Relaxed structures from a DFT study of S on Si's site in SiC (P63mc); 4H polytype, on the Si site with 4 C at 1.88 to 1.89 Å

They can include metastable forms, forms that only their symmetry keeps from distorting, and reference structures, such as a clean host or a free molecule. Many lattices were held, and may come from another functional. Learned potentials proposed many of the starting structures, and made any amorphous part.

A supercell with the defect (80 C, 1 S and 79 Si atoms, charge -2), relaxed in r2SCAN:
160
Lattice="-6.1558 10.6622 0 7.6948 -2.6655 -10.0772 -12.3116 -5.3311 0" pbc="T T T"
Si -0.019 -5.349 -10.059
Si 1.554 -2.641 -10.066
Si -6.16 -0.029 -10.075
Si 0.019 -0.026 -10.075
S -3.528 5.136 -9.834
C -6.155 -5.318 -8.188
C -3.086 -5.332 -8.191
C -7.696 -2.665 -8.187
C -4.616 -2.662 -8.193
C -1.539 -2.662 -8.189
C 4.62 -2.651 -8.193
C 1.538 -2.646 -8.178
C -9.23 -0.002 -8.185
C -6.161 -0.01 -8.182
C -3.076 0.003 -8.191
C 0.002 0.007 -8.183
C 3.076 0.008 -8.188
C -10.774 2.666 -8.192
C -7.695 2.662 -8.192
C -4.618 2.658 -8.188
C -1.548 2.68 -8.211
C 1.537 2.67 -8.191
C -6.181 5.336 -8.175
C -0.001 5.338 -8.201
C -3.124 5.392 -8.036
Si -4.623 -6.22 -7.562
Si -3.079 -3.552 -7.559
Si -0.001 -3.551 -7.554
Si -6.154 -3.547 -7.554
Si -4.614 -0.887 -7.556
Si -1.54 -0.883 -7.56
Si 4.617 -0.884 -7.567
Si -9.236 1.777 -7.56
Si -6.151 1.772 -7.559
Si -3.081 1.786 -7.567
Si -0.01 1.79 -7.566
Si 3.075 1.782 -7.557
Si -7.703 4.44 -7.559
Si 1.531 4.45 -7.566
Si -1.542 4.463 -7.579
Si -0.008 7.111 -7.566
Si -7.697 -0.89 -7.55
Si 1.535 -0.875 -7.549
Si -4.649 4.437 -7.55
Si -3.072 7.158 -7.53
C -7.703 -6.216 -5.676
C -3.079 -3.554 -5.67
C -9.235 -3.55 -5.658
C -6.154 -3.549 -5.664
C -10.777 -0.885 -5.665
C -7.697 -0.891 -5.655
C -4.616 -0.891 -5.664
C -1.541 -0.887 -5.666
C 1.533 -0.88 -5.655
C -12.315 1.783 -5.664
C -9.236 1.776 -5.662
C -6.159 1.77 -5.661
C -3.079 1.783 -5.671
C -0.005 1.783 -5.666
C -10.777 4.443 -5.671
C -7.694 4.433 -5.674
C -1.547 4.449 -5.673
C -6.151 7.106 -5.664
C -4.638 4.43 -5.646
C -3.08 7.132 -5.64
Si -6.168 -5.331 -5.05
Si -9.223 5.327 -5.054
Si -3.092 5.335 -5.05
Si -7.69 -2.666 -5.026
Si -4.612 -2.666 -5.017
Si -1.536 -2.67 -5.039
Si -9.235 0 -5.034
Si -6.152 -0.005 -5.032
Si -3.081 0.006 -5.039
Si -0.008 0.005 -5.034
Si 3.076 0.002 -5.035
Si -13.851 2.675 -5.029
Si -10.775 2.67 -5.035
Si -7.694 2.662 -5.034
Si -4.621 2.662 -5.032
Si -1.545 2.672 -5.042
Si 1.535 2.669 -5.038
Si -6.159 5.325 -5.033
Si -0.006 5.337 -5.043
Si -4.62 8.004 -5.024
C -9.239 -5.333 -3.15
C -12.311 0.002 -3.153
C -3.082 0.009 -3.171
C -1.538 2.668 -3.153
C -12.334 5.322 -3.188
C -9.201 5.317 -3.199
C -3.078 5.33 -3.156
C -7.684 7.986 -3.173
C -10.773 -2.666 -3.15
C -7.688 -2.664 -3.138
C -4.602 -2.683 -3.129
C -9.232 -0.003 -3.145
C -6.15 -0.011 -3.146
C -0.007 -0.001 -3.146
C -13.845 2.666 -3.146
C -10.77 2.668 -3.147
C -7.69 2.655 -3.149
C -4.615 2.659 -3.145
C -6.152 5.325 -3.147
C -4.618 7.997 -3.142
Si -10.777 -4.447 -2.517
Si -7.689 -4.447 -2.525
Si -12.313 -1.775 -2.52
Si -9.23 -1.781 -2.508
Si -6.126 -1.79 -2.502
Si -3.046 -1.768 -2.482
Si -13.853 0.888 -2.52
Si -10.77 0.892 -2.516
Si -7.683 0.88 -2.513
Si -4.608 0.878 -2.517
Si -1.549 0.883 -2.507
Si -15.386 3.55 -2.516
Si -6.153 3.548 -2.518
Si -12.303 3.565 -2.499
Si -9.23 3.561 -2.51
Si -3.078 3.552 -2.521
Si -10.758 6.153 -2.544
Si -7.697 6.221 -2.533
Si -4.616 6.217 -2.519
Si -6.166 8.879 -2.505
C -10.752 5.779 -0.816
C -2.857 -1.645 -0.718
C -10.77 -4.446 -0.623
C -12.308 -1.763 -0.627
C -9.255 -1.786 -0.617
C -6.252 -1.709 -0.602
C -13.859 0.865 -0.625
C -10.767 0.883 -0.624
C -7.682 0.875 -0.619
C -4.604 0.892 -0.624
C -1.519 0.937 -0.615
C -15.374 3.545 -0.622
C -12.345 3.496 -0.61
C -9.186 3.491 -0.619
C -6.146 3.549 -0.622
C -3.077 3.554 -0.624
C -13.85 6.21 -0.636
C -7.688 6.214 -0.639
C -4.609 6.215 -0.623
C -6.11 8.873 -0.615
Si -10.783 -2.668 -0.004
Si -13.841 -2.647 -0.001
Si -12.307 0.003 -0.005
Si -9.228 -0.008 -0.001
Si -3.048 -0.019 -0.026
Si -0.004 -0.006 -0.009
Si -16.911 2.664 -0.001
Si -10.767 2.665 -0.009
Si -4.61 2.662 -0.003
Si -15.382 5.325 -0.008
Si -12.298 5.303 -0.02
Si -9.222 5.285 -0.045
Si -6.16 5.333 -0.01
Si -3.081 5.321 -0.001
Si -7.707 8.019 -0.036
